Relaxed crystal structures

MnTa2N4 (Fd-3m), relaxed in r2SCAN:
{"group": "Fd-3m", "origin": 2, "cell": {"a": 8.789}, "sites": [["Mn", "8a", 0.125, 0.125, 0.125], ["Ta", "16d", 0.5, 0.5, 0.5], ["N", "32e", 0.262, 0.262, 0.262]]}

La2MnO2Se2 (Ibam), relaxed in r2SCAN:
{"group": "Ibam", "cell": {"a": 17.866, "b": 5.774, "c": 5.832}, "sites": [["Mn", "4a", 0, 0, 0.25], ["Se", "8j", 0.0844, 0.2367, 0], ["La", "8j", 0.1822, 0.7534, 0], ["O", "8f", 0.2521, 0, 0.25]]}

Mg2MnNCl3 (P3m1), relaxed in r2SCAN:
{"group": "P3m1", "cell": {"a": 3.533, "c": 24.045}, "sites": [["Mn", "1b", "1/3", "2/3", 0.0332], ["Mn", "1c", "2/3", "1/3", 0.9743], ["N", "1c", "2/3", "1/3", 0.0608], ["N", "1b", "1/3", "2/3", 0.9467], ["Mg", "1a", 0, 0, 0.1176], ["Mg", "1a", 0, 0, 0.89], ["Cl", "1b", "1/3", "2/3", 0.1761], ["Cl", "1c", "2/3", "1/3", 0.8315], ["Cl", "1c", "2/3", "1/3", 0.3165], ["Mg", "1a", 0, 0, 0.3749], ["Cl", "1b", "1/3", "2/3", 0.4334], ["Cl", "1a", 0, 0, 0.5741], ["Mg", "1c", "2/3", "1/3", 0.6325], ["Cl", "1b", "1/3", "2/3", 0.6909]]}

Ca2MnPCl3 (P3m1), relaxed in r2SCAN:
{"group": "P3m1", "cell": {"a": 4.092, "c": 24.758}, "sites": [["Mn", "1b", "1/3", "2/3", 0.0336], ["Mn", "1c", "2/3", "1/3", 0.9682], ["P", "1c", "2/3", "1/3", 0.0653], ["P", "1b", "1/3", "2/3", 0.9364], ["Ca", "1a", 0, 0, 0.1388], ["Ca", "1a", 0, 0, 0.863], ["Cl", "1b", "1/3", "2/3", 0.1952], ["Cl", "1c", "2/3", "1/3", 0.8066], ["Cl", "1c", "2/3", "1/3", 0.3253], ["Ca", "1a", 0, 0, 0.382], ["Cl", "1b", "1/3", "2/3", 0.4385], ["Cl", "1a", 0, 0, 0.566], ["Ca", "1c", "2/3", "1/3", 0.6227], ["Cl", "1b", "1/3", "2/3", 0.6792]]}

Zn2MnPCl3 (Pmm2), relaxed in r2SCAN:
{"group": "Pmm2", "cell": {"a": 3.832, "b": 3.853, "c": 21.612}, "sites": [["Mn", "1a", 0, 0, 0.997], ["Mn", "1d", 0.5, 0.5, 0.0002], ["P", "1b", 0, 0.5, 0.0655], ["Zn", "1a", 0, 0, 0.1325], ["Cl", "1c", 0.5, 0, 0.1926], ["Cl", "1b", 0, 0.5, 0.3201], ["Zn", "1a", 0, 0, 0.3785], ["Cl", "1c", 0.5, 0, 0.4373], ["Cl", "1b", 0, 0.5, 0.565], ["Zn", "1a", 0, 0, 0.6234], ["Cl", "1c", 0.5, 0, 0.6821], ["Cl", "1b", 0, 0.5, 0.8047], ["Zn", "1d", 0.5, 0.5, 0.8647], ["P", "1c", 0.5, 0, 0.9317]]}

Mg2MnPI3 (Pmm2), relaxed in r2SCAN:
{"group": "Pmm2", "cell": {"a": 4.279, "b": 4.129, "c": 26.47}, "sites": [["Mn", "1a", 0, 0, 0.998], ["Mn", "1d", 0.5, 0.5, 0.0076], ["P", "1b", 0, 0.5, 0.0525], ["Mg", "1a", 0, 0, 0.1136], ["I", "1c", 0.5, 0, 0.1781], ["I", "1b", 0, 0.5, 0.3071], ["Mg", "1a", 0, 0, 0.3742], ["I", "1c", 0.5, 0, 0.4389], ["I", "1b", 0, 0.5, 0.568], ["Mg", "1a", 0, 0, 0.6351], ["I", "1c", 0.5, 0, 0.6999], ["I", "1b", 0, 0.5, 0.8275], ["Mg", "1d", 0.5, 0.5, 0.8921], ["P", "1c", 0.5, 0, 0.953]]}

Mg2MnNCl3 (P3m1), relaxed in r2SCAN:
{"group": "P3m1", "cell": {"a": 3.619, "c": 24.6}, "sites": [["Mn", "1b", "1/3", "2/3", 0.0292], ["Mn", "1c", "2/3", "1/3", 0.9618], ["N", "1c", "2/3", "1/3", 0.0435], ["N", "1b", "1/3", "2/3", 0.9475], ["Mg", "1c", "2/3", "1/3", 0.1227], ["Mg", "1b", "1/3", "2/3", 0.8683], ["Cl", "1b", "1/3", "2/3", 0.1783], ["Cl", "1c", "2/3", "1/3", 0.8127], ["Cl", "1c", "2/3", "1/3", 0.3155], ["Mg", "1a", 0, 0, 0.3713], ["Cl", "1b", "1/3", "2/3", 0.4272], ["Cl", "1a", 0, 0, 0.5638], ["Mg", "1c", "2/3", "1/3", 0.6197], ["Cl", "1b", "1/3", "2/3", 0.6755]]}

Mg2MnPBr3 (P3m1), relaxed in r2SCAN:
{"group": "P3m1", "cell": {"a": 3.903, "c": 25.975}, "sites": [["Mn", "1b", "1/3", "2/3", 0.0296], ["Mn", "1c", "2/3", "1/3", 0.9645], ["P", "1c", "2/3", "1/3", 0.0605], ["P", "1b", "1/3", "2/3", 0.9336], ["Mg", "1a", 0, 0, 0.1222], ["Mg", "1a", 0, 0, 0.8719], ["Br", "1b", "1/3", "2/3", 0.1797], ["Br", "1c", "2/3", "1/3", 0.8144], ["Br", "1c", "2/3", "1/3", 0.3152], ["Mg", "1a", 0, 0, 0.3721], ["Br", "1b", "1/3", "2/3", 0.4291], ["Br", "1a", 0, 0, 0.5649], ["Mg", "1c", "2/3", "1/3", 0.6218], ["Br", "1b", "1/3", "2/3", 0.6788]]}

Mg2MnPCl3 (P3m1), relaxed in r2SCAN:
{"group": "P3m1", "cell": {"a": 3.785, "c": 24.473}, "sites": [["Mn", "1b", "1/3", "2/3", 0.0321], ["Mn", "1c", "2/3", "1/3", 0.9645], ["P", "1c", "2/3", "1/3", 0.0676], ["P", "1b", "1/3", "2/3", 0.929], ["Mg", "1a", 0, 0, 0.1343], ["Mg", "1a", 0, 0, 0.8624], ["Cl", "1b", "1/3", "2/3", 0.1884], ["Cl", "1c", "2/3", "1/3", 0.8082], ["Cl", "1c", "2/3", "1/3", 0.3237], ["Mg", "1a", 0, 0, 0.3774], ["Cl", "1b", "1/3", "2/3", 0.4311], ["Cl", "1a", 0, 0, 0.566], ["Mg", "1c", "2/3", "1/3", 0.6197], ["Cl", "1b", "1/3", "2/3", 0.6734]]}

Mg2MnPBr3 (Pmm2), relaxed in r2SCAN:
{"group": "Pmm2", "cell": {"a": 4.089, "b": 4.001, "c": 23.976}, "sites": [["Mn", "1a", 0, 0, 0.997], ["Mn", "1d", 0.5, 0.5, 0.0037], ["P", "1b", 0, 0.5, 0.0574], ["Mg", "1a", 0, 0, 0.1259], ["Br", "1c", 0.5, 0, 0.1874], ["Br", "1b", 0, 0.5, 0.314], ["Mg", "1a", 0, 0, 0.3771], ["Br", "1c", 0.5, 0, 0.4385], ["Br", "1b", 0, 0.5, 0.5652], ["Mg", "1a", 0, 0, 0.6283], ["Br", "1c", 0.5, 0, 0.6896], ["Br", "1b", 0, 0.5, 0.8133], ["Mg", "1d", 0.5, 0.5, 0.8748], ["P", "1c", 0.5, 0, 0.9432]]}

Zn2MnPI3 (Pmm2), relaxed in r2SCAN:
{"group": "Pmm2", "cell": {"a": 4.154, "b": 4.047, "c": 25.493}, "sites": [["Mn", "1a", 0, 0, 0.997], ["Mn", "1d", 0.5, 0.5, 0.0058], ["P", "1b", 0, 0.5, 0.0548], ["Zn", "1a", 0, 0, 0.1096], ["I", "1c", 0.5, 0, 0.1733], ["I", "1b", 0, 0.5, 0.3073], ["Zn", "1a", 0, 0, 0.3723], ["I", "1c", 0.5, 0, 0.4354], ["I", "1b", 0, 0.5, 0.5698], ["Zn", "1a", 0, 0, 0.6348], ["I", "1c", 0.5, 0, 0.6979], ["I", "1b", 0, 0.5, 0.8296], ["Zn", "1d", 0.5, 0.5, 0.8932], ["P", "1c", 0.5, 0, 0.9481]]}

Zn2MnPI3 (Pmm2), relaxed in r2SCAN:
{"group": "Pmm2", "cell": {"a": 4.183, "b": 8.352, "c": 6.172}, "sites": [["P", "1a", 0, 0, 0], ["Mn", "1c", 0.5, 0, 0.1937], ["Zn", "2g", 0, 0.2194, 0.7801], ["I", "2h", 0.5, 0.2553, 0.4937], ["I", "1b", 0, 0.5, -0.0143]]}

Zn2MnPI3 (Pmmn), relaxed in r2SCAN:
{"group": "Pmmn", "origin": 1, "cell": {"a": 4.156, "b": 4.048, "c": 25.373}, "sites": [["Mn", "2a", 0, 0, 0.9955], ["P", "2b", 0, 0.5, 0.0536], ["Zn", "2a", 0, 0, 0.1087], ["I", "2b", 0, 0.5, 0.8274], ["I", "2b", 0, 0.5, 0.3048], ["Zn", "2a", 0, 0, 0.6318], ["I", "2b", 0, 0.5, 0.5666]]}
